Relaxed structures: Immm Li2PdO2(001) on C2/c Ba2ZnO3(001)

6 cells of Li2PdO2(001) on 2 of Ba2ZnO3(001), with [100] along [100]; the film is strained by +1.2% and −2.9% in the plane and +1.3% along its normal. The learned potential PET-MAD placed the film on the substrate, for up to three pairs of terminations. DFT then relaxed up to 6 Å on each side of the interface, with the rest of the substrate held and the rest of the film rigid, and the same atoms of each slab alone.

The interface (24 Ba, 60 Li, 96 O, 30 Pd and 12 Zn atoms), relaxed in r2SCAN+rVV10:
222
Lattice="5.8028 0 0 0 11.3282 0 0 0 53.76" pbc="T T F"
O 0.705 4.355 6.525
O 3.606 10.02 6.525
Ba 3.178 4.28 6.84
Ba 0.277 9.944 6.84
O 2.915 1.947 7.689
O 0.014 7.611 7.689
Zn 3.253 0.021 7.858
Ba 0.329 2.322 7.9
Zn 0.351 5.685 7.858
Ba 3.23 7.986 7.9
O 4.865 4.572 9.018
O 2.006 5.615 8.984
O 1.963 10.236 9.018
O 4.907 11.279 8.984
Zn 3.605 5.649 10.103
Zn 0.703 11.313 10.103
Ba 3.586 2.306 10.288
Ba 0.684 7.97 10.288
O 0.956 1.919 10.5
O 3.857 7.583 10.5
Ba 0.692 4.479 11.21
Ba 3.593 10.143 11.21
O 3.439 4.546 11.745
O 0.537 10.21 11.745
O 3.748 1.118 12.607
O 0.846 6.782 12.607
Ba 0.7 1.177 13.119
Ba 3.602 6.841 13.119
O 0.402 3.725 13.842
O 3.303 9.389 13.842
Ba 3.605 3.339 14.089
Ba 0.704 9.003 14.089
Zn 0.693 5.641 14.222
Zn 3.594 11.305 14.222
O 2.332 1.077 15.309
O 2.332 5.631 15.309
O 5.234 6.741 15.309
O 5.234 11.295 15.309
Zn 3.972 5.641 16.396
Zn 1.07 11.305 16.396
Ba 1.06 3.339 16.529
Ba 3.961 9.003 16.529
O 4.263 3.725 16.776
O 1.361 9.389 16.776
Ba 3.964 1.177 17.499
Ba 1.063 6.841 17.499
O 0.917 1.118 18.012
O 3.818 6.782 18.012
O 1.226 4.546 18.873
O 4.127 10.21 18.873
Ba 4.028 4.508 19.382
Ba 1.01 10.115 19.429
O 3.728 1.987 20.131
O 0.895 7.561 20.131
Ba 1.148 2.298 20.342
Ba 3.813 8.017 20.278
Zn 3.964 0.071 20.5
Zn 1.084 5.643 20.498
O 2.647 10.362 21.504
O 5.613 4.578 21.641
O 2.692 5.318 21.554
O 5.529 0.232 21.723
Zn 4.284 5.845 22.612
O 4.543 7.756 22.651
Ba 4.364 2.514 22.762
Zn 1.373 11.228 22.795
Ba 1.295 7.595 22.989
O 1.92 1.75 23.259
Ba 4.246 10.063 23.578
Ba 1.5 4.178 23.761
O 1.193 9.725 24.035
O 3.927 4.963 24.234
Li 2.283 1.47 25.2
Li 5.208 5.415 25.529
Li 2.334 9.34 25.573
Li 2.999 5.575 25.734
O 5.654 7.354 25.743
O 2.695 7.461 25.744
Li 0.126 9.298 25.652
O 5.642 3.474 25.833
O 2.682 3.239 25.909
O 2.773 11.126 25.883
O 5.568 11.168 25.881
Li 5.463 1.656 26.055
Pd 4.176 7.433 27.136
Pd 4.152 3.522 27.237
Pd 1.271 7.397 27.161
Pd 1.256 3.486 27.265
Pd 1.269 11.171 27.257
Pd 4.162 11.155 27.298
O 2.736 7.424 28.591
O 5.61 7.4 28.59
O 2.724 3.603 28.674
O 5.591 3.683 28.67
O 2.689 11.166 28.7
O 5.644 11.197 28.7
Li 2.714 1.726 29.119
Li 5.617 1.761 29.144
Li 2.725 5.518 29.09
Li 5.609 5.535 29.092
Li 2.713 9.291 29.109
Li 5.624 9.296 29.1
Li 1.261 3.648 30.027
Li 4.164 3.64 30.035
Li 1.27 7.407 29.973
Li 4.169 7.411 29.975
Li 4.17 11.179 30.047
Li 1.263 11.18 30.059
O 4.167 1.744 30.469
O 1.266 1.758 30.471
O 1.269 5.537 30.456
O 4.165 5.538 30.462
O 1.265 9.273 30.464
O 4.17 9.284 30.461
Pd 2.717 1.747 31.881
Pd 5.618 1.747 31.881
Pd 2.717 5.523 31.881
Pd 5.618 5.523 31.881
Pd 2.717 9.299 31.881
Pd 5.618 9.299 31.881
O 1.266 1.747 33.299
O 4.168 1.747 33.299
O 1.266 5.523 33.299
O 4.168 5.523 33.299
O 1.266 9.299 33.299
O 4.168 9.299 33.299
Li 1.266 3.635 33.734
Li 4.168 3.635 33.734
Li 1.266 7.411 33.734
Li 4.168 7.411 33.734
Li 1.266 11.187 33.734
Li 4.168 11.187 33.734
Li 2.717 1.747 34.664
Li 5.619 1.747 34.664
Li 2.717 5.523 34.664
Li 5.619 5.523 34.664
Li 2.717 9.299 34.664
Li 5.619 9.299 34.664
O 2.717 3.635 35.1
O 5.619 3.635 35.1
O 2.717 7.411 35.1
O 5.619 7.411 35.1
O 2.717 11.188 35.1
O 5.619 11.188 35.1
Pd 1.266 3.635 36.518
Pd 4.168 3.635 36.518
Pd 1.266 7.411 36.518
Pd 4.168 7.411 36.518
Pd 1.266 11.187 36.518
Pd 4.168 11.187 36.518
O 2.717 3.635 37.936
O 5.619 3.635 37.936
O 2.717 7.411 37.936
O 5.619 7.411 37.936
O 2.717 11.187 37.936
O 5.619 11.187 37.936
Li 2.717 1.747 38.371
Li 5.618 1.747 38.371
Li 2.717 5.523 38.371
Li 5.618 5.523 38.371
Li 2.717 9.299 38.371
Li 5.618 9.299 38.371
Li 1.266 3.635 39.301
Li 4.168 3.635 39.301
Li 1.266 7.411 39.301
Li 4.168 7.411 39.301
Li 1.266 11.187 39.301
Li 4.168 11.187 39.301
O 1.266 1.747 39.737
O 4.168 1.747 39.737
O 1.266 5.523 39.737
O 4.168 5.523 39.737
O 1.266 9.299 39.737
O 4.168 9.299 39.737
Pd 2.717 1.747 41.155
Pd 5.618 1.747 41.155
Pd 2.717 5.523 41.155
Pd 5.618 5.523 41.155
Pd 2.717 9.299 41.155
Pd 5.618 9.299 41.155
O 1.267 1.744 42.568
O 4.168 1.744 42.568
O 1.267 5.52 42.568
O 4.168 5.52 42.568
O 1.267 9.296 42.568
O 4.168 9.296 42.568
Li 1.269 3.632 43.011
Li 4.171 3.632 43.011
Li 1.269 7.408 43.011
Li 4.171 7.408 43.011
Li 1.269 11.184 43.011
Li 4.171 11.184 43.011
Li 2.717 1.744 43.91
Li 5.619 1.744 43.91
Li 2.717 5.52 43.91
Li 5.619 5.52 43.91
Li 2.717 9.296 43.91
Li 5.619 9.296 43.91
O 2.717 3.632 44.366
O 5.619 3.632 44.366
O 2.717 7.408 44.366
O 5.619 7.408 44.366
O 2.717 11.184 44.366
O 5.619 11.184 44.366
Pd 1.267 3.63 45.801
Pd 4.168 3.63 45.801
Pd 1.267 7.406 45.801
Pd 4.168 7.406 45.801
Pd 1.267 11.182 45.801
Pd 4.168 11.182 45.801
O 2.717 3.627 47.185
O 5.618 3.627 47.185
O 2.717 7.403 47.185
O 5.618 7.403 47.185
O 2.717 11.179 47.185
O 5.618 11.179 47.185
Li 2.711 1.741 47.294
Li 5.612 1.741 47.294
Li 2.711 5.517 47.294
Li 5.612 5.517 47.294
Li 2.711 9.293 47.294
Li 5.612 9.293 47.294

The strained slab of Immm Li2PdO2(001) alone (60 Li, 60 O and 30 Pd atoms), relaxed in r2SCAN+rVV10:
150
Lattice="5.8028 0 0 0 11.3282 0 0 0 34.56" pbc="T T F"
Li 2.721 1.763 6.462
Li 5.622 1.765 6.463
Li 2.723 5.539 6.462
Li 5.625 5.541 6.462
Li 2.719 9.315 6.462
Li 5.62 9.317 6.463
O 2.725 3.651 6.598
O 5.626 3.653 6.598
O 2.725 7.427 6.598
O 5.626 7.429 6.598
O 2.725 11.203 6.598
O 5.626 11.205 6.598
Pd 1.274 3.654 7.992
Pd 4.176 3.654 7.992
Pd 1.274 7.43 7.993
Pd 4.176 7.43 7.993
Pd 1.274 11.206 7.992
Pd 4.176 11.206 7.992
O 2.725 3.656 9.426
O 5.626 3.657 9.426
O 2.725 7.432 9.426
O 5.626 7.433 9.426
O 2.725 11.208 9.426
O 5.626 11.209 9.426
Li 2.726 1.768 9.883
Li 5.627 1.769 9.883
Li 2.726 5.544 9.882
Li 5.627 5.545 9.883
Li 2.726 9.32 9.882
Li 5.628 9.321 9.883
Li 1.275 3.657 10.783
Li 4.176 3.657 10.783
Li 1.275 7.433 10.784
Li 4.176 7.433 10.784
Li 1.275 11.209 10.783
Li 4.176 11.209 10.783
O 1.274 1.769 11.23
O 4.176 1.769 11.23
O 1.274 5.545 11.23
O 4.176 5.545 11.23
O 1.274 9.321 11.23
O 4.176 9.321 11.23
Pd 2.725 1.77 12.646
Pd 5.626 1.77 12.646
Pd 2.725 5.546 12.646
Pd 5.626 5.546 12.646
Pd 2.725 9.322 12.646
Pd 5.626 9.322 12.646
O 1.274 1.77 14.064
O 4.176 1.77 14.064
O 1.274 5.546 14.064
O 4.176 5.546 14.064
O 1.274 9.323 14.064
O 4.176 9.323 14.064
Li 1.274 3.658 14.499
Li 4.176 3.658 14.499
Li 1.274 7.434 14.499
Li 4.176 7.434 14.499
Li 1.274 11.211 14.499
Li 4.176 11.211 14.499
Li 2.725 1.77 15.429
Li 5.626 1.77 15.429
Li 2.725 5.546 15.429
Li 5.626 5.546 15.429
Li 2.725 9.323 15.429
Li 5.626 9.323 15.429
O 2.725 3.659 15.865
O 5.626 3.659 15.865
O 2.725 7.435 15.865
O 5.626 7.435 15.865
O 2.725 11.211 15.865
O 5.626 11.211 15.865
Pd 1.274 3.658 17.282
Pd 4.176 3.658 17.282
Pd 1.274 7.434 17.282
Pd 4.176 7.434 17.282
Pd 1.274 11.21 17.282
Pd 4.176 11.21 17.282
O 2.725 3.659 18.701
O 5.626 3.659 18.701
O 2.725 7.434 18.701
O 5.626 7.434 18.701
O 2.725 11.211 18.701
O 5.626 11.211 18.701
Li 2.725 1.77 19.136
Li 5.626 1.77 19.136
Li 2.725 5.546 19.136
Li 5.626 5.546 19.136
Li 2.725 9.322 19.136
Li 5.626 9.322 19.136
Li 1.274 3.659 20.066
Li 4.176 3.659 20.066
Li 1.274 7.435 20.066
Li 4.176 7.435 20.066
Li 1.274 11.211 20.066
Li 4.176 11.211 20.066
O 1.274 1.77 20.502
O 4.176 1.77 20.502
O 1.274 5.546 20.502
O 4.176 5.546 20.502
O 1.274 9.323 20.502
O 4.176 9.323 20.502
Pd 2.725 1.77 21.919
Pd 5.626 1.77 21.919
Pd 2.725 5.546 21.919
Pd 5.626 5.546 21.919
Pd 2.725 9.322 21.919
Pd 5.626 9.322 21.919
O 1.274 1.767 23.332
O 4.176 1.767 23.332
O 1.274 5.543 23.332
O 4.176 5.543 23.332
O 1.274 9.319 23.332
O 4.176 9.319 23.332
Li 1.277 3.655 23.775
Li 4.179 3.655 23.775
Li 1.277 7.431 23.775
Li 4.179 7.431 23.775
Li 1.277 11.207 23.775
Li 4.179 11.207 23.775
Li 2.725 1.767 24.675
Li 5.627 1.767 24.675
Li 2.725 5.543 24.675
Li 5.627 5.543 24.675
Li 2.725 9.319 24.675
Li 5.627 9.319 24.675
O 2.725 3.655 25.131
O 5.626 3.655 25.131
O 2.725 7.431 25.131
O 5.626 7.431 25.131
O 2.725 11.207 25.131
O 5.626 11.207 25.131
Pd 1.275 3.653 26.565
Pd 4.176 3.653 26.565
Pd 1.275 7.429 26.565
Pd 4.176 7.429 26.565
Pd 1.275 11.205 26.565
Pd 4.176 11.205 26.565
O 2.724 3.65 27.95
O 5.626 3.65 27.95
O 2.724 7.426 27.95
O 5.626 7.426 27.95
O 2.724 11.202 27.95
O 5.626 11.202 27.95
Li 2.719 1.764 28.059
Li 5.62 1.764 28.059
Li 2.719 5.54 28.059
Li 5.62 5.54 28.059
Li 2.719 9.316 28.059
Li 5.62 9.316 28.059
